Relaxed structures from a DFT study of interstitial O in amorphous In-Ga-Zn oxide (In:Ga:Zn = 1:3:6)

They can include metastable forms and reference structures, such as a clean host or a free molecule. Learned potentials proposed many of the starting structures, and made any amorphous part.

A periodic cell (Ga21In7O84Zn42), relaxed in r2SCAN:
154
Lattice="12.4841 0 0 0 12.4841 0 0 0 12.4841" pbc="T T T"
O 6.883 2.977 0.058
Zn 1.133 5.152 0.139
Ga 3.645 7.509 0.058
O 0.408 10.807 0.38
Zn 11.384 3.637 0.482
Zn 6.157 4.693 0.531
O 9.671 2.744 0.787
Zn 2.266 11.461 0.759
O 2.494 6.169 1.034
O 11.216 0.513 1.136
O 1.562 0.792 1.058
O 8.073 0.265 1.247
In 10.773 6.753 1.391
O 0.239 8.092 1.384
O 4.766 1.262 1.487
O 0.632 3.794 1.519
O 9.064 5.561 1.46
O 6.093 10.335 1.481
Zn 6.626 1.743 1.563
Zn 3.849 3.014 1.669
O 4.492 7.604 1.694
Ga 9.633 1.194 1.808
O 10.168 8.809 1.869
O 5.2 4.488 2.19
Ga 0.237 0.368 2.262
Ga 5.628 8.82 2.393
Zn 3.896 5.88 2.471
Zn 1.249 6.815 2.456
O 2.789 11.228 2.599
Zn 7.362 11.374 2.593
Zn 8.825 4.201 2.748
O 7.206 8.011 2.784
Zn 4.233 12.386 2.802
In 12.132 9.301 2.95
O 7.585 2.6 3
Ga 1.176 3.259 3.17
O 11.892 6.468 3.175
Ga 8.842 8.81 3.166
O 12.153 11.381 3.309
O 3.007 3.188 3.419
O 6.037 12.33 3.524
O 9.751 0.827 3.619
O 0.345 1.67 3.562
O 10.547 3.735 3.578
O 8.736 10.566 3.607
Zn 6.21 3.848 3.81
O 2.662 6.576 3.845
O 4.888 9.262 3.996
Zn 1.75 11.148 4.149
O 1.445 9.15 4.247
Ga 11.528 5.079 4.282
Zn 7.292 6.761 4.273
Zn 10.346 11.415 4.332
Zn 11.102 2.072 4.378
O 7.723 4.938 4.354
O 9.113 7.479 4.389
Zn 3.203 8.449 4.414
Zn 8.169 1.582 4.539
O 0.764 4.421 4.633
O 3.855 0.699 4.873
O 11.316 9.033 4.873
Ga 3.661 2.549 5.052
Ga 5.517 12.457 5.252
O 5.393 3.098 5.385
Ga 1.872 5.816 5.359
Ga 10.468 7.563 5.562
In 5.806 9.206 5.836
O 7.125 0.62 5.943
O 10.693 5.655 5.854
O 1.356 11.62 5.885
Zn 8.802 4.807 5.978
O 6.483 7.144 6.045
Zn 0.52 8.922 5.981
O 8.671 2.853 6.08
O 11.361 1.767 6.226
O 0.651 6.905 6.22
O 3.296 5.233 6.346
O 3.93 8.213 6.327
O 10.285 11.433 6.274
O 2.421 2.448 6.423
O 5.029 11.088 6.379
Zn 2.528 0.395 6.629
Zn 6.751 2.498 6.694
Zn 12.139 11.962 6.734
Zn 4.758 6.419 6.781
O 7.594 9.657 6.762
Zn 0.504 2.422 6.974
In 8.264 11.653 7.14
Ga 9.915 2.167 7.295
O 9.98 7.961 7.287
Zn 12.061 5.839 7.439
In 7.936 7.581 7.596
Zn 10.38 9.807 7.612
O 12.334 9.849 7.602
Zn 2.685 4.017 7.693
O 8.411 5.475 7.816
O 0.71 4.167 7.887
Zn 3.247 8.844 7.929
O 3.86 0.494 8.045
O 0.593 0.686 8.011
O 9.063 0.849 8.187
Ga 4.951 11.499 8.202
O 6.715 2.769 8.551
O 10.513 3.289 8.612
O 5.373 6.056 8.597
O 6.692 11.818 8.689
Zn 5.682 4.253 8.818
O 1.784 8.048 8.793
O 4.249 10.027 9.026
O 9.309 10.723 8.958
Ga 9.495 4.748 9.09
O 3.771 3.48 9.215
O 11.157 5.748 9.244
Ga 0.528 9.351 9.23
O 7.259 8.272 9.422
Ga 3.727 1.622 9.495
Zn 6.927 1.129 9.569
Zn 7.529 10.152 9.598
Zn 10.037 12.463 9.576
Ga 0.921 0.073 9.686
In 12.355 3.986 9.799
O 1.485 10.807 9.87
Zn 2.17 6.922 10.25
In 5.781 7.169 10.364
O 5.171 1.124 10.49
O 2.186 1.177 10.457
O 11.708 12.48 10.503
O 12.012 8.653 10.609
O 1.495 5.155 10.656
Zn 3.159 10.117 10.66
O 9.008 4.363 10.841
Zn 11.252 6.885 10.812
O 8.503 1.087 10.938
Zn 3.351 4.398 10.969
O 3.93 6.287 11.091
O 12.311 2.82 11.437
O 7.032 10.919 11.375
O 2.362 8.516 11.622
O 5.016 8.701 11.65
Ga 8.529 2.83 11.763
O 6.672 5.965 11.78
O 9.72 7.455 11.904
Ga 8.272 12.069 12.017
Zn 4.316 0.961 12.142
Zn 8.53 5.925 12.106
O 9.832 11.054 12.076
O 3.897 11.351 12.087
Zn 1.48 2.143 12.163
Zn 0.592 8.993 12.217
Ga 5.499 10.362 12.24
Ga 11.547 11.836 12.205
O 3.289 3.02 12.314
O 11.71 5.599 12.361
Zn 9.771 9.225 12.366
